Relaxed structures from a DFT study of these cases:
- Mo(CO)6 adsorbed on a full inhibitor layer of methanethiol (bound by MeSH → CH3S* + ½ H2; 8.1 per nm²) on bare W(110)
- the reaction [CH3S]* + Mo(CO)6 → [CH3S]Mo(CO)5* + CO at a full inhibitor layer of methanethiol (bound by MeSH → CH3S* + ½ H2; 8.1 per nm²) on bare W(110)
- the reaction Mo(CO)6 → Mo(CO)5* + CO* at a full inhibitor layer of methanethiol (bound by MeSH → CH3S* + ½ H2; 8.1 per nm²) on bare W(110)
- Mo(CO)6 adsorbed on a full inhibitor layer of methanethiol (bound by MeSH → CH3S* + ½ H2; 8.1 per nm²), less one molecule per cell, on bare W(110)
- the reaction [CH3S]* + Mo(CO)6 → [CH3S]Mo(CO)5* + CO at a full inhibitor layer of methanethiol (bound by MeSH → CH3S* + ½ H2; 8.1 per nm²), less one molecule per cell, on bare W(110)
- the reaction Mo(CO)6 → Mo(CO)5* + CO* at a full inhibitor layer of methanethiol (bound by MeSH → CH3S* + ½ H2; 8.1 per nm²), less one molecule per cell, on bare W(110)

They can include metastable forms and reference structures, such as a clean host or a free molecule. Learned potentials proposed many of the starting structures, and made any amorphous part.

A slab (C18H36MoO6S12W84), relaxed in r2SCAN+rVV10 with the first 42 atoms held:
157
Lattice="12.9382 0 0 -5.9863 11.47 0 0 0 30" pbc="T T F"
W 3.862 0.273 6
W 11.586 0.819 6
W 6.373 1.365 6
W 1.159 1.912 6
W 8.883 2.458 6
W 3.669 3.004 6
W -1.545 3.55 6
W 6.179 4.096 6
W 0.965 4.643 6
W 8.69 5.189 6
W 3.476 5.735 6
W -1.738 6.281 6
W 5.986 6.827 6
W 0.772 7.374 6
W 8.497 7.92 6
W 3.283 8.466 6
W -1.931 9.012 6
W 5.793 9.558 6
W 0.579 10.104 6
W -4.635 10.651 6
W 3.09 11.197 6
W 0 0 8.235
W 7.724 0.546 8.235
W 2.51 1.092 8.235
W 10.235 1.639 8.235
W 5.021 2.185 8.235
W -0.193 2.731 8.235
W 7.531 3.277 8.235
W 2.317 3.823 8.235
W 10.042 4.37 8.235
W 4.828 4.916 8.235
W -0.386 5.462 8.235
W 7.338 6.008 8.235
W 2.124 6.554 8.235
W -3.09 7.101 8.235
W 4.635 7.647 8.235
W -0.579 8.193 8.235
W 7.145 8.739 8.235
W 1.931 9.285 8.235
W -3.283 9.832 8.235
W 4.441 10.378 8.235
W -0.772 10.924 8.235
W 11.606 0.816 10.448
W 8.897 2.463 10.408
W 3.44 5.755 10.406
W 8.468 7.907 10.44
W 5.792 9.576 10.443
W -4.602 10.636 10.433
W 3.885 0.294 10.519
W 6.383 1.387 10.502
W 1.168 1.91 10.483
W 3.668 3.013 10.506
W -1.52 3.551 10.474
W 6.174 4.086 10.499
W 0.94 4.646 10.462
W 8.679 5.18 10.488
W -1.746 6.292 10.458
W 5.975 6.821 10.499
W 0.749 7.402 10.474
W 3.284 8.496 10.485
W -1.933 8.994 10.45
W 0.572 10.093 10.495
W 3.097 11.183 10.479
W 10.218 1.638 12.547
W 7.738 0.577 12.634
W 2.314 3.767 12.605
W 2.14 6.532 12.583
W -3.092 7.081 12.605
W 4.652 7.761 12.613
W -3.288 9.775 12.636
W -0.788 10.861 12.616
W -5.941 11.424 12.572
W 7.794 3.256 12.72
W 10.112 4.389 12.669
W 4.649 5.085 12.663
W -0.322 5.4 12.689
W 7.294 6.012 12.72
W 7.155 8.74 12.659
W 2.535 0.999 12.767
W -0.208 2.705 12.754
W -0.589 8.137 12.766
W 1.954 9.302 12.814
W 4.471 10.444 12.774
W 5.136 2.28 12.891
S 6.182 4.162 14.204
S 11.655 0.879 14.31
S 6.122 0.703 14.428
S 3.649 6.376 14.427
S 3.229 2.56 14.453
S -1.807 6.847 14.596
S 0.375 4.173 14.696
S 7.589 7.576 14.716
S 0.418 9.098 14.741
S 9.275 3.378 14.773
S 3.511 9.566 14.808
S -3.097 10.885 14.765
H -5.411 10.404 15.359
H 8.881 0.355 15.555
H 0.932 6.86 15.576
H 8.263 5.423 15.714
H 5.355 7.954 15.697
C -4.497 10.605 15.917
C 6.096 3.86 15.996
C 0.923 7.864 15.998
H -1.879 8.848 16.032
C 2.925 10.831 16.004
H -1.568 3.619 16.096
C 8.975 4.679 16.059
C 6.339 7.686 16.071
C -2.233 7.824 16.124
C 5.859 0.596 16.249
C 11.679 0.898 16.157
H 1.627 2.305 16.174
C 2.713 2.336 16.201
H 6.828 3.088 16.212
H 5.093 3.508 16.206
C -0.63 4.144 16.247
H 9.922 5.174 16.244
C 3.503 6.027 16.24
H -3.32 7.793 16.186
H 1.92 8.148 16.323
H 1.927 10.528 16.313
H 2.567 5.483 16.369
H 5.035 1.249 16.509
H -0.357 1.413 16.469
H 10.79 1.428 16.492
H -0.809 5.178 16.536
H -4.237 9.741 16.529
H -0.366 11.027 16.467
H 5.702 11.335 16.498
H 1.372 0.008 16.558
H 3.112 1.396 16.577
H 6.325 4.763 16.552
H 4.35 5.436 16.564
H 6.31 6.752 16.633
H 6.705 8.473 16.735
H 6.772 0.909 16.753
H 3.046 3.188 16.793
H 3.484 6.973 16.776
H 0.233 7.936 16.837
H 3.591 10.806 16.865
H -0.033 3.649 17.013
H 8.637 4.186 16.971
H -1.787 7.324 16.984
O -1.993 10.104 18.404
O 5.075 3.122 18.849
O 0.681 1.812 18.866
C -2.24 10.965 19.114
C 1.639 1.517 19.419
C 4.441 2.349 19.41
Mo 3.324 0.991 20.459
C 5.006 0.463 21.52
C -3.777 11.118 21.55
C 2.903 2.447 21.847
O 5.939 0.168 22.108
O -4.394 10.371 22.153
O 2.674 3.259 22.618

A slab (C18H36MoO6S12W84), relaxed in r2SCAN+rVV10 with the first 42 atoms held:
157
Lattice="12.9382 0 0 -5.9863 11.47 0 0 0 30" pbc="T T F"
W 3.862 0.273 6
W 11.586 0.819 6
W 6.373 1.365 6
W 1.159 1.912 6
W 8.883 2.458 6
W 3.669 3.004 6
W -1.545 3.55 6
W 6.179 4.096 6
W 0.965 4.643 6
W 8.69 5.189 6
W 3.476 5.735 6
W -1.738 6.281 6
W 5.986 6.827 6
W 0.772 7.374 6
W 8.497 7.92 6
W 3.283 8.466 6
W -1.931 9.012 6
W 5.793 9.558 6
W 0.579 10.104 6
W -4.635 10.651 6
W 3.09 11.197 6
W 0 0 8.235
W 7.724 0.546 8.235
W 2.51 1.092 8.235
W 10.235 1.639 8.235
W 5.021 2.185 8.235
W -0.193 2.731 8.235
W 7.531 3.277 8.235
W 2.317 3.823 8.235
W 10.042 4.37 8.235
W 4.828 4.916 8.235
W -0.386 5.462 8.235
W 7.338 6.008 8.235
W 2.124 6.554 8.235
W -3.09 7.101 8.235
W 4.635 7.647 8.235
W -0.579 8.193 8.235
W 7.145 8.739 8.235
W 1.931 9.285 8.235
W -3.283 9.832 8.235
W 4.441 10.378 8.235
W -0.772 10.924 8.235
W 11.606 0.815 10.447
W 8.897 2.463 10.408
W 3.44 5.755 10.406
W 8.469 7.906 10.441
W 5.792 9.576 10.443
W -4.602 10.636 10.434
W 3.885 0.294 10.519
W 6.383 1.387 10.503
W 1.168 1.91 10.483
W 3.667 3.014 10.505
W -1.52 3.55 10.473
W 6.175 4.086 10.499
W 0.94 4.645 10.461
W 8.679 5.18 10.488
W -1.746 6.292 10.458
W 5.975 6.822 10.499
W 0.749 7.402 10.473
W 3.284 8.496 10.485
W -1.933 8.993 10.451
W 0.572 10.093 10.496
W 3.097 11.183 10.479
W 10.218 1.637 12.547
W 7.737 0.578 12.634
W 2.316 3.768 12.606
W 2.138 6.532 12.581
W -3.091 7.079 12.609
W 4.651 7.761 12.613
W -3.289 9.776 12.636
W -0.788 10.861 12.617
W -5.941 11.424 12.572
W 7.795 3.256 12.72
W 10.113 4.389 12.667
W 4.648 5.086 12.662
W -0.323 5.399 12.684
W 7.295 6.012 12.721
W 7.154 8.739 12.66
W 2.535 1.001 12.766
W -0.21 2.704 12.754
W -0.591 8.135 12.768
W 1.954 9.302 12.814
W 4.471 10.444 12.774
W 5.135 2.279 12.89
S 6.181 4.162 14.202
S 11.654 0.879 14.31
S 6.122 0.705 14.427
S 3.643 6.372 14.427
S 3.228 2.562 14.456
S -1.811 6.855 14.607
S 0.37 4.176 14.694
S 7.588 7.577 14.718
S 0.417 9.101 14.74
S 9.277 3.383 14.773
S 3.513 9.565 14.809
S -3.1 10.889 14.763
H -5.414 10.414 15.355
H 8.883 0.355 15.554
H 0.923 6.864 15.585
H 8.272 5.433 15.708
H 5.337 7.856 15.692
C -4.499 10.608 15.915
C 6.096 3.872 15.994
C 0.922 7.87 16.001
H -1.898 8.874 16.021
C 2.925 10.831 16.003
H -1.57 3.619 16.098
C 8.977 4.684 16.057
C 6.338 7.686 16.073
C -2.238 7.846 16.125
C 5.862 0.604 16.249
C 11.677 0.899 16.158
H 1.622 2.299 16.174
C 2.709 2.334 16.203
H 6.828 3.101 16.216
H 5.093 3.52 16.208
C -0.631 4.143 16.247
H 9.927 5.175 16.246
C 3.491 6.014 16.238
H -3.323 7.803 16.197
H 1.923 8.152 16.318
H 1.926 10.529 16.311
H 2.565 5.452 16.358
H 5.042 1.263 16.509
H -0.358 1.411 16.47
H 10.79 1.432 16.492
H 6.324 4.78 16.541
H -0.81 5.177 16.539
H -4.243 9.739 16.521
H -0.37 11.037 16.469
H 5.696 11.336 16.498
H 1.374 0.007 16.562
H 3.11 1.396 16.579
H 4.348 5.44 16.566
H 6.385 6.791 16.695
H 6.644 8.542 16.679
H 6.778 0.911 16.75
H 3.037 3.188 16.796
H 3.45 6.957 16.777
H 0.238 7.952 16.844
H 3.589 10.806 16.866
H -0.031 3.646 17.01
H 8.632 4.195 16.968
H -1.78 7.36 16.986
O -2 10.135 18.4
O 5.059 3.162 18.846
O 0.667 1.825 18.874
C -2.243 10.998 19.109
C 1.627 1.535 19.428
C 4.433 2.382 19.406
Mo 3.323 1.021 20.457
C 5.008 0.496 21.514
C -3.768 11.142 21.552
C 2.904 2.48 21.842
O 5.947 0.206 22.094
O -4.384 10.397 22.16
O 2.673 3.287 22.617

A slab (C18H36MoO6S12W84), relaxed in r2SCAN+rVV10 with the first 42 atoms held:
157
Lattice="12.9382 0 0 -5.9863 11.47 0 0 0 30" pbc="T T F"
W 3.862 0.273 6
W 11.586 0.819 6
W 6.373 1.365 6
W 1.159 1.912 6
W 8.883 2.458 6
W 3.669 3.004 6
W -1.545 3.55 6
W 6.179 4.096 6
W 0.965 4.643 6
W 8.69 5.189 6
W 3.476 5.735 6
W -1.738 6.281 6
W 5.986 6.827 6
W 0.772 7.374 6
W 8.497 7.92 6
W 3.283 8.466 6
W -1.931 9.012 6
W 5.793 9.558 6
W 0.579 10.104 6
W -4.635 10.651 6
W 3.09 11.197 6
W 0 0 8.235
W 7.724 0.546 8.235
W 2.51 1.092 8.235
W 10.235 1.639 8.235
W 5.021 2.185 8.235
W -0.193 2.731 8.235
W 7.531 3.277 8.235
W 2.317 3.823 8.235
W 10.042 4.37 8.235
W 4.828 4.916 8.235
W -0.386 5.462 8.235
W 7.338 6.008 8.235
W 2.124 6.554 8.235
W -3.09 7.101 8.235
W 4.635 7.647 8.235
W -0.579 8.193 8.235
W 7.145 8.739 8.235
W 1.931 9.285 8.235
W -3.283 9.832 8.235
W 4.441 10.378 8.235
W -0.772 10.924 8.235
W 8.874 2.472 10.419
W 6.164 4.075 10.445
W 0.943 4.633 10.442
W 3.452 5.74 10.419
W 8.455 7.939 10.439
W -1.914 9.003 10.441
W 0.603 10.06 10.432
W -4.584 10.642 10.449
W 3.891 0.276 10.457
W 11.604 0.82 10.486
W 6.373 1.373 10.501
W 1.164 1.898 10.48
W 3.678 3.008 10.485
W -1.554 3.545 10.538
W 8.67 5.178 10.492
W -1.749 6.286 10.45
W 5.974 6.818 10.5
W 0.755 7.389 10.48
W 3.306 8.483 10.484
W 5.811 9.597 10.508
W 3.104 11.196 10.514
W -3.135 7.17 12.509
W -0.717 10.88 12.536
W 7.614 0.524 12.614
W 2.309 3.806 12.555
W 2.146 6.529 12.576
W 4.668 7.693 12.619
W 2.688 1.193 12.719
W 9.987 1.782 12.687
W -0.212 2.637 12.734
W 10.084 4.526 12.718
W 4.754 4.893 12.689
W 7.257 5.957 12.681
W -0.585 8.091 12.726
W -3.234 9.857 12.692
W 4.45 10.478 12.713
W -5.68 11.404 12.691
W 7.582 3.229 12.751
W -0.254 5.361 12.755
W 7.164 8.619 12.777
W 1.951 9.301 12.81
W 5.358 1.88 13.904
S 11.603 0.799 14.112
S -1.835 6.431 14.296
S 6.166 4.126 14.413
S 3.611 6.255 14.391
S -2.023 11.298 14.436
S 9.243 3.139 14.516
S -4.867 10.062 14.459
S 3.21 2.765 14.571
S 0.386 4.002 14.689
S 0.391 9.051 14.717
S 7.62 7.146 14.785
S 3.48 9.6 14.778
H 8.701 0.359 15.395
C 6.055 1.462 15.605
H 0.805 6.818 15.578
H 5.766 8.384 15.764
C 11.679 0.561 15.907
H 1.653 1.451 15.922
H 5.484 6.665 15.869
C 2.779 10.867 15.905
H -1.693 4.215 15.966
C 6.238 7.427 15.977
C 0.912 7.825 15.976
C 2.43 2.179 16.145
C 3.25 5.67 16.121
C -2.188 6.698 16.087
H -2.582 7.708 16.147
H -2.185 9.595 16.129
H 5.543 10.969 16.076
C -0.662 3.99 16.202
C 6.51 4.431 16.177
H 2.19 5.433 16.155
H 1.955 8.024 16.22
H 1.778 10.549 16.189
C -1.876 10.634 16.159
H -0.28 0.881 16.251
H 3.821 4.763 16.296
H 7.322 5.15 16.255
C -4.92 9.921 16.301
H 10.888 1.116 16.392
C 9.201 2.967 16.361
H -2.961 5.99 16.374
H -0.832 10.705 16.44
H 8.461 2.209 16.598
H 6.772 3.475 16.605
H -4.312 9.063 16.579
H 7 9.771 16.637
O 6.465 1.195 16.705
H 3.237 1.74 16.724
H 10.176 2.678 16.729
H -0.576 3.009 16.665
H 2.018 3.037 16.673
H 5.62 4.81 16.664
H -1.289 6.58 16.679
H -4.516 10.838 16.721
H 8.932 3.924 16.798
H 3.508 6.455 16.83
H 3.404 10.933 16.795
H -2.506 11.217 16.824
H -0.255 4.733 16.889
H 0.3 7.976 16.865
H 6.655 7.404 16.987
C 0.456 10.508 18.943
C 8.544 1.017 19.01
Mo 6.502 1.084 18.973
O 0.422 9.365 19.033
O 9.686 0.977 19.129
C 4.468 1.118 19.155
C 6.573 3.112 19.211
O 3.34 1.115 19.365
O 6.624 4.234 19.447
C 6.566 0.963 20.925
O 6.598 0.894 22.075

A slab (C17H36MoO5S12W84), relaxed in r2SCAN+rVV10 with the first 42 atoms held:
155
Lattice="12.9382 0 0 -5.9863 11.47 0 0 0 30" pbc="T T F"
W 3.862 0.273 6
W 11.586 0.819 6
W 6.373 1.365 6
W 1.159 1.912 6
W 8.883 2.458 6
W 3.669 3.004 6
W -1.545 3.55 6
W 6.179 4.096 6
W 0.965 4.643 6
W 8.69 5.189 6
W 3.476 5.735 6
W -1.738 6.281 6
W 5.986 6.827 6
W 0.772 7.374 6
W 8.497 7.92 6
W 3.283 8.466 6
W -1.931 9.012 6
W 5.793 9.558 6
W 0.579 10.104 6
W -4.635 10.651 6
W 3.09 11.197 6
W 0 0 8.235
W 7.724 0.546 8.235
W 2.51 1.092 8.235
W 10.235 1.639 8.235
W 5.021 2.185 8.235
W -0.193 2.731 8.235
W 7.531 3.277 8.235
W 2.317 3.823 8.235
W 10.042 4.37 8.235
W 4.828 4.916 8.235
W -0.386 5.462 8.235
W 7.338 6.008 8.235
W 2.124 6.554 8.235
W -3.09 7.101 8.235
W 4.635 7.647 8.235
W -0.579 8.193 8.235
W 7.145 8.739 8.235
W 1.931 9.285 8.235
W -3.283 9.832 8.235
W 4.441 10.378 8.235
W -0.772 10.924 8.235
W 11.604 0.816 10.447
W 8.908 2.469 10.422
W 3.437 5.757 10.409
W 8.45 7.908 10.42
W -4.606 10.624 10.413
W 3.9 0.296 10.49
W 6.391 1.386 10.505
W 1.169 1.902 10.477
W 3.678 3.025 10.502
W -1.519 3.563 10.507
W 6.179 4.088 10.494
W 0.956 4.637 10.457
W 8.683 5.177 10.501
W -1.747 6.287 10.465
W 5.97 6.823 10.501
W 0.739 7.399 10.488
W 3.282 8.497 10.489
W -1.938 9.002 10.453
W 5.788 9.58 10.452
W 0.573 10.094 10.499
W 3.098 11.178 10.478
W 10.225 1.647 12.55
W -3.144 7.125 12.537
W 7.726 0.579 12.622
W 2.51 0.987 12.629
W 2.336 3.755 12.63
W 2.142 6.544 12.589
W 4.648 7.759 12.629
W -3.273 9.833 12.584
W -0.841 10.848 12.642
W -5.908 11.404 12.604
W 7.818 3.27 12.74
W 4.657 5.089 12.661
W 7.275 6.003 12.724
W 7.164 8.726 12.657
W -0.195 2.668 12.751
W 10.117 4.43 12.758
W -0.261 5.37 12.766
W -0.599 8.132 12.761
W 1.939 9.298 12.828
W 4.474 10.447 12.773
W 5.127 2.297 12.876
S 6.163 4.15 14.202
S 11.67 0.804 14.318
S 6.122 0.711 14.387
S 3.218 2.343 14.418
S 3.619 6.341 14.437
S -1.781 6.553 14.367
S 0.48 4.041 14.687
S 7.667 7.563 14.711
S 0.359 9.124 14.742
S 9.253 3.269 14.789
S 3.51 9.541 14.793
H 8.975 0.341 15.552
H 0.851 6.934 15.719
H 5.426 7.43 15.695
H 8.384 5.34 15.799
H -1.528 3.5 15.97
C 6 3.995 16
C 3 10.819 16.005
C 11.954 0.596 16.126
C -2.098 7.156 16.077
C 6.417 7.67 16.062
C 0.849 7.965 16.071
H -1.905 8.235 16.084
H -4.508 9.851 16.067
C 6.07 0.727 16.203
C 2.816 2.115 16.182
H 1.736 2.233 16.231
H 4.971 3.72 16.196
C -0.551 3.905 16.214
C 8.957 4.484 16.152
C 3.417 6.047 16.25
H 0.038 0.911 16.319
H 6.664 3.205 16.325
H -3.155 6.984 16.252
H 5.861 11.003 16.335
H 2.558 5.384 16.361
H 1.846 8.264 16.381
H 6.429 8.702 16.412
H 2.011 10.547 16.361
H 3.106 1.092 16.474
H 5.192 1.277 16.515
H 9.93 4.815 16.496
H 6.261 4.935 16.475
H 0.001 11.161 16.521
H 6.988 1.18 16.574
H 11.231 1.19 16.68
H -0.625 4.888 16.672
H 4.314 5.601 16.656
H 3.239 7.005 16.729
H 3.295 2.876 16.798
H -1.48 6.635 16.801
H 3.691 10.775 16.846
H -0.025 3.241 16.899
H 6.722 7.017 16.884
H 0.163 8.118 16.902
H 8.459 3.977 16.975
C -4.156 9.912 17.099
S -2.406 10.387 17.072
H -4.299 8.942 17.582
H -4.752 10.651 17.637
O 5.119 2.469 18.885
O 1.236 10.022 18.925
C 4.81 1.376 19.111
C 0.149 10.336 19.145
Mo -1.748 10.955 19.52
C 2.365 0.25 19.797
O -2.735 7.921 19.801
C -2.38 9.01 19.763
O 1.335 0.746 19.908
C -1.303 11.212 21.438
O -1.053 11.351 22.554

A slab (C17H33MoO6S11W84), relaxed in r2SCAN+rVV10 with the first 42 atoms held:
152
Lattice="12.9382 0 0 -5.9863 11.47 0 0 0 30" pbc="T T F"
W 3.862 0.273 6
W 11.586 0.819 6
W 6.373 1.365 6
W 1.159 1.912 6
W 8.883 2.458 6
W 3.669 3.004 6
W -1.545 3.55 6
W 6.179 4.096 6
W 0.965 4.643 6
W 8.69 5.189 6
W 3.476 5.735 6
W -1.738 6.281 6
W 5.986 6.827 6
W 0.772 7.374 6
W 8.497 7.92 6
W 3.283 8.466 6
W -1.931 9.012 6
W 5.793 9.558 6
W 0.579 10.104 6
W -4.635 10.651 6
W 3.09 11.197 6
W 0 0 8.235
W 7.724 0.546 8.235
W 2.51 1.092 8.235
W 10.235 1.639 8.235
W 5.021 2.185 8.235
W -0.193 2.731 8.235
W 7.531 3.277 8.235
W 2.317 3.823 8.235
W 10.042 4.37 8.235
W 4.828 4.916 8.235
W -0.386 5.462 8.235
W 7.338 6.008 8.235
W 2.124 6.554 8.235
W -3.09 7.101 8.235
W 4.635 7.647 8.235
W -0.579 8.193 8.235
W 7.145 8.739 8.235
W 1.931 9.285 8.235
W -3.283 9.832 8.235
W 4.441 10.378 8.235
W -0.772 10.924 8.235
W 8.91 2.462 10.434
W 6.174 4.101 10.446
W 0.968 4.618 10.45
W 3.452 5.737 10.444
W 8.457 7.92 10.428
W -1.927 9 10.444
W -4.606 10.634 10.422
W 3.878 0.288 10.492
W 11.595 0.813 10.474
W 6.377 1.368 10.479
W 1.165 1.916 10.486
W 3.678 3.011 10.459
W -1.554 3.527 10.514
W 8.688 5.2 10.473
W -1.741 6.27 10.456
W 5.967 6.824 10.505
W 0.758 7.401 10.467
W 3.281 8.495 10.495
W 5.78 9.574 10.453
W 0.572 10.095 10.504
W 3.097 11.195 10.53
W 7.558 3.335 12.504
W -3.11 7.131 12.548
W -5.925 11.398 12.544
W -0.339 5.412 12.573
W 2.118 6.528 12.584
W 4.654 7.733 12.619
W -3.276 9.789 12.623
W -0.785 10.9 12.632
W 7.677 0.608 12.672
W 2.57 1.067 12.669
W 5.026 2.222 12.742
W 2.271 3.743 12.709
W 4.709 4.914 12.719
W -0.593 8.125 12.745
W 7.176 8.732 12.668
W 10.111 1.763 12.795
W -0.163 2.678 12.757
W 10.06 4.427 12.785
W 7.298 6.045 12.758
W 1.914 9.296 12.841
W 4.441 10.455 12.79
S 11.658 0.669 14.318
S 6.375 4.283 14.322
S -1.756 6.355 14.32
S 3.667 6.316 14.376
S 6.021 0.865 14.467
S -2.964 11.059 14.661
S 9.46 3.121 14.79
S 1.004 3.712 14.779
S 7.689 7.597 14.751
S 0.315 9.041 14.773
S 3.435 9.556 14.821
H -5.154 10.436 15.537
H 8.785 0.318 15.633
H 1.548 1.507 15.633
H 0.845 6.783 15.578
H 5.439 8.066 15.638
H -1.258 3.451 15.828
C 1.611 2.511 16.039
C 0.884 7.79 15.995
C -4.153 10.509 15.958
C 2.779 10.775 16.036
C 11.678 0.387 16.129
C 6.403 3.926 16.122
C -2.07 6.767 16.101
C 6.389 7.746 16.058
C 10.647 3.417 16.173
C 3.579 5.957 16.177
H -1.951 7.847 16.174
H 1.909 8.05 16.249
H 1.751 10.488 16.246
C 5.639 0.592 16.255
H 2.656 2.743 16.251
H 7.211 3.21 16.258
H 2.661 5.393 16.337
H -3.102 6.484 16.29
H -3.832 9.518 16.279
H 5.745 10.778 16.265
H 5.441 3.501 16.399
H -0.449 10.995 16.428
H -0.385 0.879 16.541
H 4.7 1.105 16.453
H 4.45 5.379 16.458
H 10.766 0.78 16.555
H 10.364 4.374 16.603
H 6.279 6.807 16.599
H 6.62 4.84 16.668
H -1.364 6.235 16.735
H 3.561 6.905 16.711
H 6.456 1.017 16.837
H 6.76 8.505 16.752
H -4.115 11.211 16.794
H 1.01 2.619 16.946
H 10.506 2.653 16.934
H 0.257 7.879 16.882
H 3.372 10.689 16.947
O -1.628 9.548 18.189
O 8.287 5.987 18.311
O 6.791 10.363 18.834
C 8.551 6.907 18.939
C -2.467 9.167 18.865
C 7.597 9.685 19.278
Mo -3.918 8.491 20.155
C -2.503 7.315 21.07
C -3.452 10.035 21.431
C 7.606 7.829 21.49
O -1.715 6.663 21.578
O -3.193 10.892 22.139
O 6.82 7.458 22.231

A slab (C17H33MoO6S11W84), relaxed in r2SCAN+rVV10 with the first 42 atoms held:
152
Lattice="12.9382 0 0 -5.9863 11.47 0 0 0 30" pbc="T T F"
W 3.862 0.273 6
W 11.586 0.819 6
W 6.373 1.365 6
W 1.159 1.912 6
W 8.883 2.458 6
W 3.669 3.004 6
W -1.545 3.55 6
W 6.179 4.096 6
W 0.965 4.643 6
W 8.69 5.189 6
W 3.476 5.735 6
W -1.738 6.281 6
W 5.986 6.827 6
W 0.772 7.374 6
W 8.497 7.92 6
W 3.283 8.466 6
W -1.931 9.012 6
W 5.793 9.558 6
W 0.579 10.104 6
W -4.635 10.651 6
W 3.09 11.197 6
W 0 0 8.235
W 7.724 0.546 8.235
W 2.51 1.092 8.235
W 10.235 1.639 8.235
W 5.021 2.185 8.235
W -0.193 2.731 8.235
W 7.531 3.277 8.235
W 2.317 3.823 8.235
W 10.042 4.37 8.235
W 4.828 4.916 8.235
W -0.386 5.462 8.235
W 7.338 6.008 8.235
W 2.124 6.554 8.235
W -3.09 7.101 8.235
W 4.635 7.647 8.235
W -0.579 8.193 8.235
W 7.145 8.739 8.235
W 1.931 9.285 8.235
W -3.283 9.832 8.235
W 4.441 10.378 8.235
W -0.772 10.924 8.235
W 8.909 2.462 10.435
W 6.175 4.102 10.446
W 3.452 5.737 10.445
W 8.457 7.92 10.427
W -1.927 9 10.444
W -4.606 10.634 10.421
W 3.878 0.286 10.49
W 11.595 0.813 10.474
W 6.378 1.367 10.479
W 1.165 1.916 10.485
W 3.678 3.011 10.458
W -1.555 3.527 10.514
W 0.968 4.618 10.451
W 8.688 5.2 10.474
W -1.741 6.269 10.456
W 5.966 6.824 10.506
W 0.759 7.4 10.467
W 3.281 8.495 10.495
W 5.78 9.574 10.453
W 0.572 10.094 10.504
W 3.097 11.195 10.531
W 7.554 3.337 12.506
W -3.109 7.13 12.548
W -5.924 11.398 12.543
W -0.34 5.411 12.575
W 2.119 6.527 12.584
W 4.653 7.732 12.62
W -3.277 9.789 12.621
W -0.786 10.899 12.633
W 7.677 0.607 12.674
W 2.57 1.068 12.667
W 5.022 2.218 12.736
W 2.27 3.743 12.711
W 4.714 4.91 12.72
W -0.592 8.125 12.744
W 7.175 8.734 12.668
W 10.109 1.762 12.794
W -0.165 2.677 12.757
W 10.059 4.427 12.784
W 7.3 6.049 12.758
W 1.916 9.298 12.84
W 4.441 10.455 12.789
S 11.661 0.673 14.316
S 6.386 4.3 14.327
S -1.754 6.36 14.321
S 3.669 6.312 14.377
S 6.022 0.871 14.467
S -2.959 11.061 14.656
S 9.461 3.12 14.789
S 1.003 3.716 14.779
S 7.687 7.606 14.751
S 0.317 9.042 14.772
S 3.437 9.558 14.82
H 8.789 0.32 15.633
H 1.562 1.514 15.63
H 0.834 6.782 15.576
H 5.451 8.122 15.644
H -5.142 10.437 15.551
H -1.253 3.374 15.84
C 1.617 2.518 16.038
C 0.887 7.788 15.992
C -4.138 10.512 15.964
C 2.785 10.777 16.037
C 11.687 0.393 16.127
C 6.402 3.926 16.123
C -2.07 6.782 16.1
C 6.385 7.745 16.056
H 2.661 2.758 16.249
C 10.649 3.407 16.174
C 3.567 5.947 16.177
H -1.948 7.861 16.169
H 1.917 8.037 16.234
C 5.646 0.594 16.254
H 7.233 3.236 16.262
H 2.623 5.429 16.337
H -3.103 6.502 16.287
H -3.814 9.522 16.286
H 1.758 10.49 16.251
H 5.739 10.784 16.264
H 5.452 3.465 16.381
H -0.435 10.995 16.427
H -0.367 0.872 16.533
H 4.702 1.099 16.454
H 4.407 5.32 16.451
H 6.229 6.787 16.548
H 10.784 0.801 16.559
H 10.415 4.393 16.566
H 6.58 4.839 16.685
H -1.366 6.251 16.738
H 3.6 6.891 16.718
H 6.46 1.024 16.835
H 6.78 8.454 16.788
H -4.093 11.216 16.797
H 1.017 2.62 16.945
H 0.27 7.885 16.885
H 3.381 10.693 16.945
H 10.456 2.679 16.959
O -1.601 9.522 18.229
O 8.27 5.985 18.273
O 6.823 10.388 18.832
C 8.537 6.899 18.907
C -2.453 9.136 18.885
C 7.614 9.69 19.273
Mo -3.928 8.463 20.149
C -2.547 7.253 21.07
C 7.566 7.806 21.453
C -3.454 9.981 21.451
O -1.778 6.578 21.577
O 6.761 7.447 22.179
O -3.195 10.823 22.177
